Relaxed structures: GaAs0.0625Sb0.9375/In0.1875Al0.8125As0.75Sb0.25 on AlAs0.375Sb0.625(001)

Each layer is strained to the substrate's lattice, and an alloy is one quasirandom cell.

Bulk In0.1875Al0.8125As0.75Sb0.25, strained in its (001) plane (13 Al, 12 As, 3 In and 4 Sb atoms), relaxed in r2SCAN+rVV10:
32
Lattice="8.4527 0 0 0 8.4527 0 0 0 11.4816" pbc="T T T"
Al 0.095 8.404 0.622
Al 4.126 8.415 0.643
Al 0.008 4.288 0.697
Al 4.218 4.276 0.715
As 2.099 4.339 2.033
As 2.097 8.334 2.042
As 6.354 4.356 2.059
Sb 6.35 8.352 2.08
In 2.04 2.115 3.442
Al 2.101 6.325 3.523
In 6.439 2.216 3.594
Al 6.348 6.245 3.654
As 0.04 6.316 4.971
As 4.184 6.314 4.955
As 0.075 2.123 5.169
Sb 4.179 2.119 5.162
Al 0.105 4.271 6.422
Al 0.09 8.398 6.403
Al 4.117 4.377 6.499
Al 4.133 8.286 6.476
Sb 6.354 4.248 7.936
As 2.091 4.359 7.871
As 2.093 8.323 7.867
Sb 6.354 8.429 7.935
In 2.115 2.129 9.304
Al 2.094 6.327 9.337
Al 6.336 2.113 9.511
Al 6.352 6.34 9.516
As 0.048 6.326 10.755
As 4.176 6.327 10.753
As 4.262 2.132 10.884
As 8.413 2.132 10.878

A superlattice of the two layers (19 Al, 20 As, 24 Ga, 5 In and 28 Sb atoms), relaxed in r2SCAN:
96
Lattice="8.4527 0 0 0 8.4527 0 0 0 35.7612" pbc="T T T"
Ga 0.041 4.262 0.747
Ga 4.191 4.372 0.827
Ga 0.084 8.402 0.792
Ga 4.134 8.306 0.867
Sb 6.36 4.269 2.294
As 2.093 8.397 2.292
Sb 6.353 8.398 2.303
Sb 2.094 4.263 2.359
Ga 2.114 1.994 3.734
Ga 6.337 2.108 3.794
Ga 2.084 6.446 3.823
Ga 6.37 6.333 3.895
Sb 0.012 2.089 5.336
Sb 4.213 2.089 5.336
Sb 0.018 6.358 5.431
Sb 4.212 6.357 5.375
Ga 4.231 0.007 6.931
Ga 0.018 4.201 6.92
Ga 4.21 4.216 6.902
Ga 8.45 0.023 6.951
Sb 2.119 0.007 8.484
Sb 6.336 0.007 8.485
Sb 2.118 4.219 8.484
Sb 6.336 4.22 8.48
Ga 2.117 2.113 10.035
Ga 2.114 6.34 10.033
Ga 6.34 6.357 10.047
Ga 6.338 2.097 10.05
Sb 0.013 2.093 11.591
Sb 4.215 2.092 11.591
Sb 0.011 6.364 11.604
Sb 4.216 6.364 11.604
Ga 4.241 4.216 13.101
Ga 8.438 4.219 13.108
Ga 0.093 0.013 13.209
Ga 4.133 0.014 13.205
Sb 2.117 4.215 14.613
As 2.117 0.021 14.668
Sb 6.335 0.025 14.676
Sb 6.335 4.208 14.676
Ga 2.113 2.053 16.134
Ga 2.123 6.412 16.062
Ga 6.325 6.348 16.183
Ga 6.338 2.11 16.271
Sb 0.034 6.34 17.639
Sb 4.189 6.344 17.689
Sb 0.042 2.125 17.774
Sb 4.182 2.125 17.78
Al 0.018 4.299 19.31
Al 4.208 4.276 19.344
Al 0.104 8.396 19.254
Al 4.114 8.421 19.295
As 2.095 4.355 20.677
As 6.358 4.353 20.679
As 2.09 8.319 20.699
Sb 6.354 8.36 20.709
In 2.039 2.118 22.082
In 6.445 2.22 22.234
Al 2.1 6.323 22.185
Al 6.35 6.246 22.28
As 0.033 6.315 23.615
As 4.192 6.312 23.596
As 0.076 2.124 23.812
Sb 4.181 2.12 23.799
Al 0.088 8.399 25.045
Al 0.102 4.27 25.065
Al 4.121 4.377 25.138
Al 4.136 8.286 25.115
As 2.092 4.358 26.504
As 2.094 8.323 26.504
Sb 6.353 4.245 26.58
Sb 6.353 8.431 26.579
In 2.116 2.132 27.944
Al 2.095 6.324 27.969
Al 6.336 2.113 28.156
Al 6.353 6.339 28.156
As 0.053 6.323 29.39
As 4.173 6.324 29.386
As 4.262 2.134 29.525
As 8.415 2.135 29.521
Al 0.103 8.4 30.736
Al 0.008 4.291 30.825
Al 4.217 4.279 30.839
Al 4.117 8.411 30.754
As 2.101 4.34 32.162
As 6.351 4.362 32.187
As 2.099 8.334 32.166
Sb 6.348 8.335 32.168
In 2.043 2.114 33.573
In 6.437 2.191 33.677
Al 2.105 6.327 33.652
Al 6.344 6.262 33.78
As 0.041 6.33 35.087
As 4.184 6.336 35.086
As 0.052 2.107 35.261
Sb 4.2 2.111 35.272
